Relaxed point defects in Sr2Pt7ZnP3 (I-4m2)

Each is one defect in a periodic cell, named by the atoms that it adds and removes. Nearby atoms may have rearranged, and its site needn't be the most stable one. Unless it was free, the lattice is the bulk crystal's, which may come from another functional.

One Zn vacancy (P24Pt56Sr16Zn7), relaxed in r2SCAN:
103
Lattice="2.0459 -2.0459 -13.4682 -10.2294 10.2294 13.4682 -6.1376 22.5046 13.4682" pbc="T T T"
Sr 0 0 -9.051
Sr -0.007 4.091 -9.06
Pt -2.048 2.047 -7.916
P -2.05 4.092 -6.734
Pt 0.001 -0.003 -5.552
Sr -2.046 2.046 -4.417
Sr -2.055 6.137 -4.409
Sr -2.046 10.228 -4.418
P 0.007 -0.006 -3.189
P -4.099 4.098 -3.188
P -4.1 8.177 -3.19
Pt -2.047 4.093 -1.892
Pt -4.119 6.139 -1.901
Pt -6.137 8.16 -1.873
Pt -2.046 8.183 -1.894
Pt -4.088 10.23 -1.925
Pt -4.093 14.321 -1.925
Pt -0.005 0.004 0
Zn -2.046 2.046 0
Pt -4.087 4.087 0
Zn -2.079 6.138 0
Pt -4.085 8.191 0
Zn -6.137 10.196 0
Zn -2.047 10.228 0
Pt -4.093 12.275 0.001
Pt -4.099 16.36 0
Pt -2.046 4.092 1.923
Pt -4.116 6.138 1.873
Pt -6.137 8.156 1.901
Pt -2.045 8.187 1.925
Pt -8.183 10.228 1.892
Pt -4.092 10.229 1.894
Pt -6.137 12.272 1.924
Pt -4.092 14.321 1.894
Pt -6.138 16.366 1.925
Pt -4.07 18.412 1.873
P -4.098 4.098 3.189
P -8.177 8.177 3.188
P -4.098 8.176 3.19
P -8.184 12.275 3.207
P -4.091 12.275 3.208
P -8.184 16.367 3.209
P -4.085 16.374 3.19
Sr -6.138 6.138 4.41
Sr -6.138 10.221 4.409
Sr -6.136 14.322 4.416
Sr -6.131 18.413 4.409
Pt -8.181 8.182 5.55
Pt -4.095 8.181 5.552
Pt -8.183 12.274 5.564
Pt -4.092 12.275 5.565
Pt -8.183 16.367 5.564
Pt -4.089 16.37 5.552
Pt -8.183 20.458 5.562
P -8.184 10.225 6.734
P -4.096 10.225 6.734
P -8.185 14.32 6.734
P -4.09 14.326 6.732
P -8.178 18.415 6.736
P -8.181 22.507 6.734
Pt -6.139 6.14 7.918
Pt -6.14 10.227 7.916
Pt -10.23 14.321 7.904
Pt -6.137 14.321 7.904
Pt -10.23 18.413 7.903
Pt -6.135 18.415 7.916
Pt -10.23 22.505 7.906
Sr -8.184 8.183 9.058
Sr -8.185 12.268 9.06
Sr -8.183 16.368 9.052
Sr -8.175 20.46 9.059
P -10.23 14.321 10.261
P -6.138 14.321 10.259
P -10.23 18.413 10.26
P -6.131 18.42 10.278
P -10.229 22.505 10.262
Pt -10.229 12.275 11.545
Pt -10.232 16.367 11.544
Pt -10.224 20.459 11.545
Pt -10.228 24.551 11.545
Pt -8.184 14.316 11.578
Pt -8.184 18.412 11.574
Pt -6.108 20.458 11.566
Pt -12.276 22.508 11.579
Pt -8.183 22.503 11.577
Pt -12.276 26.619 11.595
Pt -10.229 14.321 13.468
Zn -8.182 16.368 13.468
Pt -10.229 18.412 13.468
Zn -8.15 20.458 13.469
Pt -10.23 22.504 13.468
Zn -12.276 24.584 13.468
Pt -10.235 16.367 15.358
Pt -10.226 20.458 15.358
Pt -12.275 22.51 15.391
Pt -8.183 22.506 15.391
Pt -10.231 24.551 15.36
Pt -12.276 26.626 15.37
P -10.229 22.505 16.675
Sr -12.277 20.458 17.886
Sr -12.274 24.559 17.877
P -14.32 28.643 20.202
Sr -14.321 26.603 22.527
